Relaxed structures from a DFT study of interstitial H near the interface of Hf0.5Zr0.5O2/SiO2 on Si(001)

They can include metastable forms and reference structures, such as a clean host or a free molecule. Learned potentials proposed many of the starting structures, and made any amorphous part.

A periodic cell (H9Hf34O260Si244Zr32, charge -1), relaxed in HSE06:
579
Lattice="10.8885 10.8885 0 -10.8885 10.8885 0 1.0861 -0.355 38.0228" pbc="T T T"
O -2.563 8.109 0.226
O -8.031 13.609 0.176
O 2.859 13.609 0.17
O -2.563 18.998 0.227
Si -1.419 9.261 0.268
Si -6.853 14.732 0.3
Si 4.035 14.733 0.295
Si -1.419 20.15 0.268
Si 1.599 1.721 0.431
Si 2.015 7.051 0.376
Si -6.776 9.388 0.445
Si 4.115 9.391 0.447
Si 1.599 12.609 0.424
Si 2.013 17.939 0.376
Si -3.678 6.966 0.506
Si -3.679 17.856 0.506
Si -1.706 3.57 0.633
Si -3.379 12.679 0.583
Si 7.51 12.681 0.585
Si -1.707 14.458 0.63
Si 0.25 8.143 1.554
Si -8.055 10.94 1.64
Si 2.833 10.942 1.639
Si 0.25 19.032 1.554
Si 3.029 5.457 1.727
Si -2.401 10.899 1.722
Si 8.487 10.9 1.724
Si -5.212 13.664 1.673
Si 5.676 13.666 1.672
Si 3.029 16.346 1.724
Si -2.574 5.382 1.817
Si -5.247 8.187 1.76
Si 5.642 8.187 1.762
Si -2.574 16.27 1.816
Si 0.105 2.756 1.87
Si 0.106 13.645 1.863
Si -1.096 6.793 3.009
Si -9.359 9.53 3.012
Si 1.53 9.531 3.01
Si -6.613 12.265 2.996
Si 4.275 12.268 2.995
Si -1.096 17.681 3.008
Si 1.563 4.156 3.081
Si -6.546 6.797 3.137
Si 4.343 6.798 3.138
Si -3.85 9.568 3.058
Si 7.039 9.569 3.06
Si 1.563 15.044 3.076
Si -1.105 1.289 3.206
Si -3.963 4.106 3.172
Si -1.102 12.177 3.2
Si -3.961 14.993 3.172
Si -7.974 8.187 4.399
Si -2.479 8.163 4.384
Si 2.914 8.19 4.399
Si -5.254 10.912 4.398
Si 5.634 10.915 4.397
Si -7.957 13.627 4.394
Si -2.535 13.593 4.448
Si 2.93 13.629 4.391
Si -2.478 19.052 4.383
Si -2.54 2.707 4.452
Si -5.246 5.466 4.55
Si 0.216 5.487 4.455
Si -10.631 10.833 4.509
Si 0.258 10.835 4.506
Si -5.244 16.354 4.548
Si 0.217 16.374 4.451
Si -1.157 4.092 5.789
Si 4.255 4.081 5.819
Si -3.831 6.835 5.817
Si 1.569 6.846 5.794
Si -6.601 9.541 5.775
Si -1.15 9.498 5.809
Si 4.287 9.545 5.774
Si -9.281 12.258 5.802
Si -3.902 12.25 5.793
Si 1.606 12.261 5.799
Si 6.98 12.252 5.797
Si -1.153 14.978 5.784
Si 4.251 14.971 5.819
Si -3.829 17.723 5.815
Si 1.57 17.731 5.794
Si -1.15 20.384 5.811
Si 0.214 2.728 7.147
Si 2.912 5.474 7.15
Si 5.664 8.193 7.149
Si -2.523 10.885 7.131
Si 8.365 10.886 7.128
Si 0.215 13.617 7.147
Si -2.499 5.451 7.182
Si -5.226 8.191 7.155
Si 0.208 8.162 7.181
Si -7.934 10.905 7.175
Si 2.952 10.909 7.174
Si -5.244 13.619 7.154
Si 5.633 13.619 7.158
Si -2.493 16.336 7.176
Si 2.909 16.361 7.155
Si 0.209 19.043 7.18
Si -1.171 1.361 8.492
Si -3.895 4.084 8.516
Si 1.56 4.119 8.503
Si -6.594 6.811 8.51
Si 4.298 6.813 8.504
Si -9.316 9.527 8.514
Si -3.86 9.547 8.521
Si 1.571 9.536 8.514
Si 7.027 9.549 8.517
Si -6.568 12.268 8.536
Si -1.172 12.253 8.492
Si 4.305 12.273 8.545
Si -3.883 14.973 8.514
Si 1.559 15.003 8.511
Si -1.147 6.814 8.552
Si -1.142 17.691 8.553
Si 2.959 2.789 9.844
Si 0.168 10.874 9.849
Si 11.059 10.866 9.846
Si -5.248 5.444 9.887
Si 0.209 5.451 9.899
Si 5.652 5.451 9.876
Si -7.937 8.181 9.88
Si -2.524 8.179 9.905
Si 2.956 8.188 9.871
Si 8.368 8.177 9.89
Si -5.189 10.918 9.89
Si 5.693 10.919 9.883
Si -2.535 13.6 9.877
Si 8.347 13.598 9.87
Si 2.941 13.673 9.87
Si 0.208 16.327 9.911
Si 1.571 1.382 11.077
Si 1.543 12.274 11.112
Si -1.207 4.094 11.207
Si -3.904 6.811 11.244
Si 1.585 6.833 11.228
Si 6.992 6.821 11.237
Si -6.532 9.54 11.215
Si 4.357 9.542 11.213
Si -1.2 14.97 11.232
Si 1.586 17.705 11.241
Si 4.317 4.111 11.283
Si -1.185 9.55 11.289
Si 9.708 9.53 11.283
Si -3.858 12.257 11.312
Si 7.026 12.25 11.304
Si 4.306 14.994 11.305
Si 0.185 2.667 12.425
Si -7.915 10.986 12.418
Si 2.965 10.976 12.42
Si 0.158 13.539 12.498
Si -2.556 5.456 12.604
Si 2.967 5.529 12.611
Si -5.212 8.182 12.649
Si 0.221 8.184 12.595
Si 5.693 8.196 12.646
Si -2.553 16.356 12.598
Si 2.947 16.399 12.648
Si 0.22 19.052 12.604
Si 8.331 10.847 12.707
Si -2.552 10.868 12.731
Si -5.212 13.633 12.679
Si 5.678 13.618 12.685
Si 1.528 4.06 13.709
Si -9.215 9.608 13.749
Si 1.657 9.625 13.767
Si 1.52 14.923 13.772
Si -1.161 6.828 13.941
Si 4.278 12.198 13.947
Si 9.803 12.214 13.902
Si 4.25 6.945 14.046
Si -6.61 12.222 13.952
Si -1.136 12.232 14.016
Si -1.147 17.682 13.963
Si -6.64 6.928 14.07
Si -3.891 15.035 14.052
Si 7.012 14.997 14.07
Si -3.891 9.49 14.157
Si 7.022 9.477 14.181
Si 2.617 2.548 15.082
Si 0.039 5.189 15.076
Si 2.647 13.409 15.121
Si 0.016 16.033 15.142
Si 0.569 0.2 15.154
Si -2.137 2.938 15.198
Si -7.606 8.793 15.23
Si 3.269 8.782 15.23
Si -5.79 10.416 15.242
Si 5.101 10.398 15.246
Si 0.563 11.092 15.207
Si -5.031 5.783 15.337
Si 5.837 5.805 15.334
Si -2.235 13.873 15.288
Si 8.271 7.832 15.502
Si -2.645 7.872 15.472
O 1.565 1.412 15.593
O 1.575 12.294 15.644
O -1.05 4.085 15.663
O -3.813 6.779 15.756
O 7.062 6.782 15.783
O -1.09 14.958 15.752
H 0.822 5.817 16.16
H 0.834 16.665 16.193
O 2.983 3.378 16.427
O 8.306 12.987 16.532
O 3.134 14.197 16.452
O 0.333 10.252 16.594
H -5.506 10.832 16.644
H 5.375 10.832 16.645
O -2.912 13.148 16.583
O 0.324 21.171 16.558
O 5.08 5.493 16.736
O 2.488 8.635 16.693
O 2.499 19.58 16.694
O 5.144 16.355 16.769
O -1.992 8.15 16.958
O -1.921 18.938 16.977
Si 1.315 20.326 17.546
Si 1.298 9.354 17.561
O -5.161 14.064 17.686
O 6.598 14.464 17.698
Si 2.462 3.473 17.958
O 0.929 3.994 18.013
O -0.939 5.949 17.979
Si -3.633 13.573 17.982
Si 7.903 13.567 17.989
Si 2.779 14.277 18.032
Si 5.077 4.604 18.077
Si 5.474 15.531 18.111
O -0.64 16.852 18.054
Si -1.131 7.543 18.208
O 0.327 8.246 18.23
Si -1.015 18.416 18.238
O 1.454 15.163 18.276
O 0.365 19.257 18.281
O -1.693 3.482 18.547
O 2.645 2.033 18.635
Si -0.463 4.545 18.649
O 3.553 4.478 18.626
O 2.683 12.78 18.593
H -2.882 14.667 18.572
O 2.011 10.242 18.705
O -8.857 10.371 18.651
O 4.089 14.957 18.696
O -3.774 12.309 18.953
O 7.394 12.428 18.99
Si 0.137 15.768 19.025
O 6.004 5.293 19.212
O -4.754 5.516 19.296
Si 2.091 11.63 19.549
Si -8.808 11.724 19.543
O -1.896 7.769 19.643
O -0.87 14.64 19.584
O -1.828 18.625 19.651
O 0.562 1.276 19.917
O 0.592 12.095 19.921
O -4.227 10.023 20.037
O 6.66 10.1 20.011
O -0.183 4.81 20.206
O -1.82 11.3 20.344
Si -3.442 11.443 20.261
Si 7.512 11.467 20.28
O 9.114 11.209 20.442
O 0.406 16.507 20.434
Si -4.523 16.07 20.785
Si -4.464 5.2 20.856
O -7.942 11.533 20.884
O 2.971 11.475 20.887
Si -0.54 11.987 21.036
Si -0.506 1.062 21.081
O -3.036 4.561 21.206
Si -1.683 8.018 21.239
Si -1.63 18.877 21.245
Hf 5.997 8.805 21.33
O -3.052 15.638 21.262
O 6.239 6.694 21.381
Hf -4.89 8.795 21.387
O -4.514 6.682 21.523
O -0.494 8.971 21.546
O -5.617 15.053 21.458
O 5.298 15.082 21.466
Zr -0.963 15.439 21.475
O -0.519 19.909 21.605
O 3.27 5.797 21.716
O -3.854 12.087 21.674
O 7.069 12.125 21.674
O 3.273 16.676 21.717
O -0.84 2.452 21.915
Zr -1.122 4.508 21.859
O -6.754 8.258 21.925
O -0.808 13.356 21.925
O 4.127 8.292 21.953
O 7.861 8.501 22.007
O -1.537 6.622 22.108
O -3.008 8.584 22.089
O -1.45 17.505 22.144
O 2.853 3.183 22.213
Si 3.895 4.399 22.239
O 1.544 7.715 22.201
O 2.881 14.058 22.184
Si 3.909 15.284 22.232
O 1.555 18.624 22.215
O 0.024 11.177 22.34
O 0.134 0.323 22.374
Si 3.012 7.219 22.422
Si 3.013 18.097 22.419
O -5.494 10.283 22.638
O 5.428 10.285 22.616
Hf 3.157 11.949 22.798
Hf -7.738 11.964 22.802
Zr 0.673 9.275 23.136
O 0.387 15.637 23.133
O 0.421 4.824 23.201
Zr -3.294 17.416 23.227
Zr 0.691 20.156 23.156
O -8.3 10.013 23.315
O 2.566 10 23.308
Zr -3.286 6.653 23.374
Hf -4.316 11.75 23.58
Hf 6.585 11.762 23.569
O -6.003 12.843 23.629
O 4.902 12.846 23.604
O 1.584 12.718 23.706
O 1.601 1.847 23.77
O -4.455 15.878 23.843
O 3.84 4.625 23.896
O -4.413 5.04 23.88
Hf -0.475 12.495 23.917
O 3.855 15.5 23.887
Hf -0.444 1.583 23.985
O -2.015 4.9 23.988
O 5.883 7.593 24.008
O -2.506 12.857 24.03
O 8.417 12.89 24.038
O -2.055 15.757 24.026
O 3.337 7.228 24.093
O -5.015 7.628 24.07
Zr 4.451 9.2 24.14
O 3.34 18.114 24.091
Hf 1.864 3.851 24.237
Zr -6.465 9.223 24.184
Hf 1.837 14.731 24.174
O 0.578 7.86 24.709
Zr -0.477 16.928 24.659
O -2.222 18.304 24.742
O 0.558 18.767 24.706
Zr -0.451 6.055 24.796
O -2.167 7.466 24.846
O -0.252 10.681 24.77
O 10.64 10.672 24.795
O -4.649 10.159 24.947
O 6.237 10.169 24.931
Hf 5.057 5.954 25.02
Zr -3.364 14.525 25.037
Hf 5.032 16.836 25.032
O -7.166 11.224 25.142
O 3.713 11.242 25.104
Zr 7.513 14.525 25.066
O 0.119 3.09 25.316
O 0.125 13.96 25.286
O 1.371 16.393 25.424
O 1.39 5.506 25.514
O -4.319 12.568 25.59
O 6.576 12.593 25.563
Zr -6.337 13.108 25.791
Zr 4.533 13.112 25.753
O 2.704 13.917 25.923
O 2.71 3.028 25.961
O -5.294 14.932 25.983
O 5.587 14.934 25.984
Hf 2.113 18.212 26.043
Hf 2.16 7.346 26.051
O -7.204 8.772 26.084
O 3.714 8.793 26.061
O -4.199 6.3 26.38
O 6.688 6.299 26.362
O 8.623 9.759 26.536
O 3.769 6.064 26.556
O -2.253 9.77 26.584
O -1.077 16.938 26.589
O 3.737 16.941 26.555
O -1.102 6.014 26.669
Hf 8.317 7.574 26.746
Hf -2.588 7.601 26.848
Hf 10.528 10.443 26.834
Hf -0.341 10.475 26.802
Zr 6.835 10.647 26.795
Zr -4.045 10.662 26.807
O 1.464 0.79 26.933
O 1.273 9.141 26.919
Zr 3.035 10.491 26.948
O 1.474 11.688 26.919
O 1.272 20.028 26.932
O -2.905 3.765 26.968
Zr -7.863 10.481 26.97
O -2.903 14.649 26.959
O -0.95 1.475 27.121
O -0.941 12.38 27.121
Hf 0.931 2.727 27.216
Hf 0.93 13.626 27.174
O -6.181 11.795 27.417
O 4.703 11.806 27.389
O -4.355 8.823 27.632
O 6.518 8.83 27.614
Zr -4.399 4.941 27.942
Zr -4.385 15.822 27.921
O 1.914 6.904 28.102
O -0.931 7.923 28.115
O 1.847 17.747 28.086
O -0.916 18.847 28.054
O -3.609 12.047 28.241
O 7.27 12.039 28.228
O -0.491 14.838 28.234
O -0.504 3.93 28.269
O 2.24 3.787 28.393
Hf -2.009 13.426 28.444
Hf 8.869 13.405 28.446
O 2.25 14.659 28.373
Zr 3.361 5.495 28.543
O -5.975 14.556 28.501
O 4.909 14.569 28.517
Zr 3.34 16.375 28.54
O -2.872 6.182 28.608
O -2.841 17.068 28.554
Hf -0.908 16.792 28.74
Hf -0.938 5.874 28.821
O -5.7 6.422 28.904
O 5.213 6.417 28.905
O 2.776 9.719 28.934
O -0.265 10.343 28.913
O 10.612 10.35 28.933
Zr 0.82 8.529 29.035
O -8.114 9.7 28.954
Zr 0.814 19.422 29.04
Zr -5.278 12.788 29.261
Zr 5.602 12.783 29.254
O 0.923 1.879 29.444
Hf 5.785 8.345 29.442
O 0.908 12.773 29.442
Hf -5.113 8.345 29.457
O -3.596 14.368 29.475
O 7.292 14.36 29.476
O -5.485 10.469 29.709
O 5.404 10.48 29.698
O -7.148 12.399 29.972
O 3.736 12.402 29.96
O 0.186 6.942 30.19
O 0.152 17.852 30.176
Hf 2.367 2.977 30.275
O -1.641 12.764 30.33
O 9.251 12.77 30.337
Hf 2.355 13.862 30.265
O 2.92 5.106 30.441
O 2.88 15.999 30.433
O -3.512 8.22 30.461
O 7.383 8.221 30.455
Hf -7.277 10.369 30.59
Hf 3.609 10.37 30.576
Zr -0.01 11.386 30.635
Zr 10.886 11.389 30.654
O -1.34 4.665 30.836
O -1.337 15.531 30.827
O -6.461 8.486 30.981
O 4.431 8.49 30.966
O 0.904 9.368 30.953
O 0.897 20.261 30.964
O -5.04 13.404 31.332
O 5.851 13.396 31.328
Zr -2.963 14.149 31.47
Zr 7.919 14.143 31.473
O 1.972 0.861 31.688
O 1.067 3.704 31.724
O 1.972 11.746 31.675
O 1.069 14.577 31.736
Si -0.298 4.509 32.047
Si -3.165 8.431 32.019
Si 7.719 8.432 32.015
Si -0.299 15.386 32.038
O 3.509 3.388 32.148
O 3.517 14.286 32.13
O -3.799 4.95 32.178
Hf 0.284 7.874 32.207
O -3.795 15.843 32.178
Hf 0.274 18.759 32.206
O 2.413 7.227 32.333
O -1.703 7.876 32.273
O 2.407 18.112 32.336
O -1.711 18.766 32.284
O -3.408 9.977 32.396
O 7.476 9.979 32.391
O -0.997 11.014 32.363
O 9.888 11.018 32.373
Zr 2.525 5.198 32.537
Zr 2.517 16.081 32.536
Si -6.053 13.5 32.602
Si 4.834 13.501 32.595
O 0.354 5.827 32.699
O -3.063 12.62 32.716
O 7.822 12.62 32.723
O 0.351 16.711 32.68
O -7.655 9.854 32.778
O 3.234 9.855 32.77
O -4.355 7.617 32.858
O 6.524 7.62 32.852
O 4.757 5.976 33.042
Hf -6.817 7.966 33.03
Hf 4.079 7.972 33.02
Si -2.465 11.159 33.007
Si 8.417 11.157 33.011
O -6.619 12.024 32.995
O 4.263 12.029 32.989
O 4.759 16.866 33.047
Si -8.126 11.375 33.075
Si 2.759 11.375 33.065
O -1.08 3.603 33.177
Si -4.485 5.968 33.191
Si 6.401 5.97 33.188
O -1.082 14.491 33.178
O -5.457 14.215 33.943
O 5.43 14.215 33.938
O 0.31 8.716 34.013
O 0.307 19.6 34.012
O 1.942 0.788 34.399
O 1.938 11.68 34.389
O 2.458 5.242 34.499
O 2.447 16.129 34.498
O -3.678 5.855 34.605
O -2.618 10.976 34.632
O 8.261 10.971 34.635
O -3.683 16.751 34.605
Si -0.877 3.445 34.828
Si -0.879 14.336 34.827
O 3.44 7.655 34.892
O 3.429 18.54 34.899
O 0.643 2.887 35.191
O 0.64 13.776 35.191
O -1.605 7.463 35.347
O -1.612 18.356 35.348
O 3.499 2.536 35.441
O -1.24 4.91 35.395
Si -0.115 8.146 35.447
O -2.07 13.403 35.356
O 3.496 13.426 35.435
O 8.822 13.397 35.352
O -1.243 15.803 35.392
Si -0.12 19.035 35.448
Si 1.973 1.948 35.539
Si 2.474 6.496 35.518
Si 1.971 12.836 35.533
Si -5.767 13.69 35.467
Si 5.119 13.691 35.462
Si 2.464 17.38 35.521
Si -2.384 6.064 35.572
Si -3.059 12.148 35.648
Si 7.827 12.147 35.65
O -4.669 12.478 35.61
O 6.218 12.48 35.609
Si -2.388 16.955 35.571
O 0.967 7.01 35.825
O 0.957 17.894 35.828
O -0.076 9.223 36.698
O -5.446 14.685 36.722
O 5.44 14.688 36.717
O -0.077 20.113 36.697
O 1.887 1.252 37.003
O 2.901 5.926 36.984
O 1.89 12.137 36.996
O 2.893 16.811 36.986
O -3.008 6.005 37.072
O -3.011 16.894 37.072
O -2.728 11.693 37.155
O 8.159 11.695 37.156
H -0.139 3.641 37.327
H -5.043 9.61 37.26
H 5.849 9.611 37.262
H -0.143 14.531 37.324
O -6.775 7.906 37.994
O 4.114 7.909 37.997
